Relaxed surfaces of TlInO4H2 (P21/c)

Miller indices refer to the conventional cell with roughly a = 6.3 Å, b = 4.7 Å, c = 6.3 Å, beta = 115.7°. A slab's termination, or an adsorbate's site, needn't be the most stable one. Unless it was free, the lattice is the bulk crystal's, which may come from another functional.

A (10-1) slab (8 H, 4 In, 16 O and 4 Tl atoms), relaxed in r2SCAN+rVV10:
32
Lattice="4.6296 0 0 0 6.638 0 0 0 23.9693" pbc="T T F"
O 3.422 1.889 7.007
O 3.596 5.024 7.183
H 2.529 1.834 7.426
Tl 4.504 0.077 7.901
In 4.564 3.369 7.979
H 2.242 4.912 7.98
O 1.157 1.668 8.466
O 1.436 4.806 8.598
O 3.669 3.398 9.935
O 3.429 6.6 9.951
H 4.507 3.316 10.542
Tl 2.245 1.609 10.58
In 2.276 4.924 10.609
H 0.065 6.521 10.79
O 1.121 3.26 11.318
O 0.904 6.436 11.372
O 3.219 4.993 12.597
O 3.436 1.531 12.651
H 2.38 4.908 13.18
H 2.192 1.475 13.427
Tl 4.56 3.182 13.389
In 4.59 6.505 13.36
O 1.354 1.393 14.035
O 1.114 4.829 14.019
O 3.751 6.622 15.371
O 3.471 3.122 15.504
In 2.249 1.422 15.991
H 4.557 6.517 15.99
Tl 2.189 4.714 16.068
H 0.214 2.957 16.543
O 1.282 6.404 16.787
O 1.108 2.902 16.962

A (111) slab (16 H, 8 In, 32 O and 8 Tl atoms), relaxed in r2SCAN+rVV10:
64
Lattice="7.7965 0 0 -0.4208 7.8912 0 0 0 23.8722" pbc="T T F"
O 1.672 3.226 7.194
O 0.324 6.168 7.218
O 5.338 7.382 7.222
O 4.45 2.179 7.279
H 0.733 3.244 7.507
H 4.389 3.127 7.556
H 4.409 7.347 7.574
H 0.18 7.577 7.768
Tl 2.155 5.416 7.88
In 6.28 1.42 8.025
In 2.523 1.492 7.951
Tl 6.195 5.434 7.952
O 0.52 0.631 8.198
O 7.036 3.362 8.419
O 4.117 4.643 8.442
O 2.917 7.518 8.432
O 5.88 0.819 10.003
O 2.908 2.062 9.982
O 1.726 4.797 10.096
O 6.702 5.812 10.081
H 1.996 2.066 10.498
In 7.561 3.894 10.478
In 3.698 4.014 10.53
H 1.618 5.703 10.588
Tl -0.375 7.871 10.577
Tl 3.461 7.861 10.589
H 5.682 2.175 10.659
H 5.407 5.895 10.799
O 0.682 2.077 11.141
O 5.593 3.115 11.057
O 4.485 5.899 11.278
O 1.506 7.011 11.302
O 3.12 3.45 12.57
O 0.142 4.562 12.594
O 4.365 0.492 12.732
O 6.83 7.345 12.815
H 7.016 4.565 13.073
H 7.162 0.394 13.213
Tl 1.165 2.599 13.283
Tl 5.002 2.59 13.296
H 3.009 4.758 13.284
In 0.928 6.446 13.342
H 3.052 0.504 13.375
In 4.862 6.567 13.394
O 5.722 4.648 13.791
O 2.9 5.663 13.777
O 2.14 0.508 13.89
O 6.964 1.751 13.87
O 1.71 2.943 15.44
O 0.51 5.818 15.43
O 5.387 7.098 15.453
O 4.528 1.939 15.675
In 6.564 1.149 15.848
In 2.525 1.077 15.921
Tl 6.228 5.026 15.92
Tl 2.471 5.045 15.992
H 4.447 2.883 16.105
H 0.217 3.113 16.298
H 0.238 7.334 16.317
H 3.894 7.217 16.365
O 0.597 0.391 16.593
O 7.086 3.079 16.65
O 4.302 4.292 16.655
O 2.955 7.234 16.678

A (11-1) slab (12 H, 6 In, 24 O and 6 Tl atoms), relaxed in r2SCAN+rVV10:
48
Lattice="6.638 0 0 3.1938 7.1124 0 0 0 24.9573" pbc="T T F"
H 7.858 6.268 6.615
H 3.36 1.987 7.24
O 7.96 6.141 7.564
O 4.823 6.81 7.607
O 3.477 2.033 8.197
O 6.585 2.486 8.276
Tl 9.815 7.103 8.742
Tl 8.17 3.624 8.943
In 6.459 6.989 8.861
In 4.911 3.47 9.013
O 3.256 4.697 9.279
O 6.335 4.95 9.634
O 5.019 0.194 10.115
O 1.865 0.308 10.497
H 6.443 5.082 10.639
H 1.758 1.285 10.706
H 4.917 1.567 10.659
O 4.817 2.563 10.947
H 3.327 5.016 10.864
O 1.647 2.819 11.157
O 3.42 5.102 11.862
O 6.607 5.313 12.117
In 3.319 3.014 12.479
Tl 6.638 3.014 12.479
In 4.916 6.57 12.479
Tl 8.235 6.57 12.479
O 6.669 0.714 12.84
O 3.218 0.925 13.095
O 4.99 3.208 13.8
O 1.821 3.464 14.01
H 3.311 1.011 14.094
H 6.833 0.945 14.318
H 8.359 4.46 14.298
H 4.88 4.742 14.251
O 4.773 5.719 14.46
O 8.257 5.833 14.842
O 6.941 1.077 15.324
O 3.382 1.33 15.679
In 1.727 2.557 15.945
Tl 5.106 2.403 16.014
In 3.372 6.15 16.097
Tl 6.655 6.036 16.216
O 6.691 3.541 16.681
O 3.161 3.994 16.76
O 5.009 6.329 17.35
O 8.509 6.999 17.394
H 3.278 4.04 17.717
H 8.611 6.872 18.342

A (10-1) slab (12 H, 6 In, 24 O and 6 Tl atoms), relaxed in r2SCAN+rVV10 with the first 20 atoms held:
48
Lattice="4.6296 0 0 0 6.638 0 0 0 29.3687" pbc="T T F"
O 1.165 3.256 11.321
O 0.947 6.444 11.37
O 3.479 1.535 12.648
O 3.262 4.985 12.599
H 2.433 4.913 13.186
Tl 0 3.194 13.335
In 0 6.513 13.335
H 2.196 1.475 13.483
O 1.15 4.852 14.021
O 1.368 1.403 14.07
O 3.465 3.132 15.348
O 3.683 6.582 15.299
H 4.511 6.51 15.885
In 2.315 1.472 16.034
Tl 2.315 4.791 16.034
H 0.118 3.072 16.183
O 1.165 6.449 16.721
O 0.947 2.999 16.769
O 3.262 1.541 17.999
O 3.479 4.729 18.047
O 3.471 1.876 7.018
O 3.651 5.011 7.185
H 2.581 1.821 7.444
Tl 4.558 0.064 7.907
In 4.617 3.357 7.984
H 2.295 4.899 7.985
O 1.206 1.657 8.483
O 1.488 4.796 8.602
O 3.712 3.39 9.936
O 3.482 6.584 9.95
H 4.551 3.309 10.539
Tl 2.309 1.6 10.6
In 2.32 4.921 10.615
H 0.109 6.523 10.778
H 2.424 1.462 18.591
In 0.005 3.064 18.754
H 2.236 4.676 18.83
Tl 4.624 6.384 18.769
O 1.167 1.401 19.419
O 1.397 4.595 19.433
O 3.803 3.189 20.766
O 3.521 6.327 20.885
H 4.61 3.086 21.384
In 2.302 4.628 21.384
Tl 2.243 1.283 21.462
H 0.266 6.163 21.925
O 1.336 2.974 22.184
O 1.157 6.108 22.351

A (11-1) slab (20 H, 10 In, 40 O and 10 Tl atoms), relaxed in r2SCAN+rVV10 with the first 28 atoms held:
80
Lattice="6.638 0 0 3.1938 7.1124 0 0 0 31.9864" pbc="T T F"
O 6.7 0.727 12.905
O 3.25 0.906 13.039
O 4.979 3.241 13.799
H 3.322 1 14.049
O 1.791 3.346 13.996
H 8.357 4.33 14.243
H 4.919 4.71 14.229
H 6.76 0.928 14.423
O 4.847 5.695 14.476
O 8.297 5.799 14.673
O 6.832 1.022 15.433
O 3.382 1.201 15.567
In 1.722 2.471 15.993
Tl 5.041 2.471 15.993
In 3.319 6.027 15.993
Tl 6.638 6.027 15.993
O 6.7 3.741 16.419
O 3.25 3.919 16.553
O 4.979 6.255 17.313
O 8.429 6.359 17.51
H 3.322 4.013 17.564
H 1.725 0.611 17.744
H 5.163 0.231 17.757
H 6.76 3.942 17.937
O 1.653 1.596 17.991
O 5.103 1.701 18.188
O 6.832 4.036 18.948
O 3.382 4.214 19.081
H 7.871 6.301 6.605
H 3.367 1.993 7.24
O 7.973 6.166 7.552
O 4.835 6.814 7.59
O 3.484 2.04 8.197
O 6.592 2.486 8.27
Tl 9.824 7.11 8.724
Tl 8.178 3.626 8.943
In 6.464 6.992 8.853
In 4.92 3.481 9.004
O 3.266 4.707 9.279
O 6.347 4.956 9.618
O 5.027 0.197 10.114
O 1.848 0.313 10.474
H 6.445 5.079 10.635
H 1.755 1.294 10.686
H 4.925 1.572 10.65
O 4.83 2.568 10.941
H 3.339 5.018 10.867
O 1.657 2.817 11.131
O 3.423 5.105 11.868
O 6.592 5.296 12.089
Tl 8.249 6.573 12.443
In 3.316 3 12.464
Tl 6.641 2.999 12.471
In 4.924 6.581 12.457
Tl 3.441 1.943 19.515
In 6.766 1.942 19.522
Tl 5.027 5.481 19.543
In 8.352 5.473 19.53
O 6.684 6.758 19.897
O 3.215 6.949 20.119
O 1.787 2.125 20.856
O 5.252 2.373 21.046
H 3.298 7.036 21.119
H 5.158 3.369 21.336
H 1.689 3.648 21.301
H 6.831 6.975 21.352
O 8.234 4.629 21.513
O 5.055 4.745 21.872
O 6.929 7.098 22.368
O 0.179 0.235 22.707
Tl 1.904 1.316 23.044
In 5.162 1.461 22.983
In 6.812 5.062 23.134
Tl 3.452 4.944 23.262
O 3.49 2.456 23.716
O 6.598 2.902 23.789
O 8.441 5.24 24.397
O 5.303 5.888 24.434
H 6.715 2.949 24.746
H 5.405 5.753 25.381

A (111) slab (24 H, 12 In, 48 O and 12 Tl atoms), relaxed in r2SCAN+rVV10 with the first 32 atoms held:
96
Lattice="7.7965 0 0 -0.4208 7.8912 0 0 0 29.2661" pbc="T T F"
O 4.37 0.446 12.618
O 3.21 3.401 12.594
O 0.112 4.602 12.64
O 6.788 7.378 12.826
H 7.04 4.608 13.17
H 7.094 0.399 13.261
Tl 1.149 2.569 13.285
Tl 5.047 2.569 13.285
H 3.001 4.74 13.308
In 0.939 6.515 13.285
In 4.837 6.515 13.285
H 3.055 0.531 13.399
O 2.886 5.653 13.743
O 2.186 0.537 13.929
O 6.885 1.738 13.975
O 5.725 4.693 13.951
O 1.621 3.015 15.315
O 0.461 5.97 15.291
O 5.16 7.171 15.337
O 4.46 2.056 15.523
H 4.291 7.178 15.867
In 2.509 1.193 15.982
In 6.407 1.193 15.982
H 4.344 2.969 15.958
Tl 2.298 5.139 15.982
Tl 6.197 5.139 15.982
H 0.252 7.309 16.005
H 0.305 3.1 16.096
O 0.558 0.331 16.44
O 7.234 3.107 16.626
O 2.976 7.263 16.648
O 4.136 4.308 16.672
O 1.684 3.22 7.156
O 0.357 6.168 7.226
O 5.366 7.373 7.211
O 4.473 2.178 7.265
H 4.407 3.124 7.55
H 0.751 3.241 7.486
H 4.44 7.344 7.567
H 0.208 7.574 7.762
In 2.538 1.495 7.926
Tl 2.176 5.398 7.882
Tl 6.214 5.423 7.941
In 6.315 1.429 7.993
O 0.544 0.636 8.175
O 7.067 3.372 8.421
O 4.123 4.625 8.437
O 2.944 7.526 8.431
O 5.915 0.838 9.965
O 2.885 2.071 9.958
O 1.733 4.8 10.114
O 6.697 5.816 10.069
H 1.997 2.071 10.492
In 7.565 3.922 10.509
In 3.7 3.986 10.547
Tl 0.021 0 10.576
H 5.715 2.178 10.64
H 1.617 5.715 10.578
Tl 3.467 7.867 10.55
H 5.432 5.868 10.73
O 5.617 3.116 11.041
O 0.68 2.109 11.193
O 4.497 5.867 11.218
O 1.466 7.045 11.263
O 5.88 0.664 18.003
O 2.849 1.842 18.048
O 6.666 5.599 18.073
O 1.729 4.593 18.225
H 1.914 1.84 18.536
H 1.631 5.531 18.626
H 5.729 1.994 18.688
In 3.646 3.722 18.719
Tl 3.458 7.733 18.716
Tl 7.324 7.708 18.69
In 7.577 3.786 18.757
H 5.349 5.637 18.774
O 0.649 1.892 19.197
O 5.613 2.909 19.152
O 4.461 5.638 19.309
O 1.431 6.871 19.301
O 4.401 0.183 20.835
O 3.223 3.083 20.829
O 0.279 4.337 20.845
O 6.802 7.072 21.091
Tl 1.132 2.285 21.325
In 4.808 6.214 21.34
In 1.031 6.279 21.274
Tl 5.169 2.31 21.384
H 7.138 0.135 21.504
H 2.906 0.365 21.699
H 2.938 4.584 21.716
H 6.595 4.468 21.78
O 6.988 1.54 22.04
O 2.873 5.531 22.001
O 1.98 0.335 22.056
O 5.662 4.488 22.11
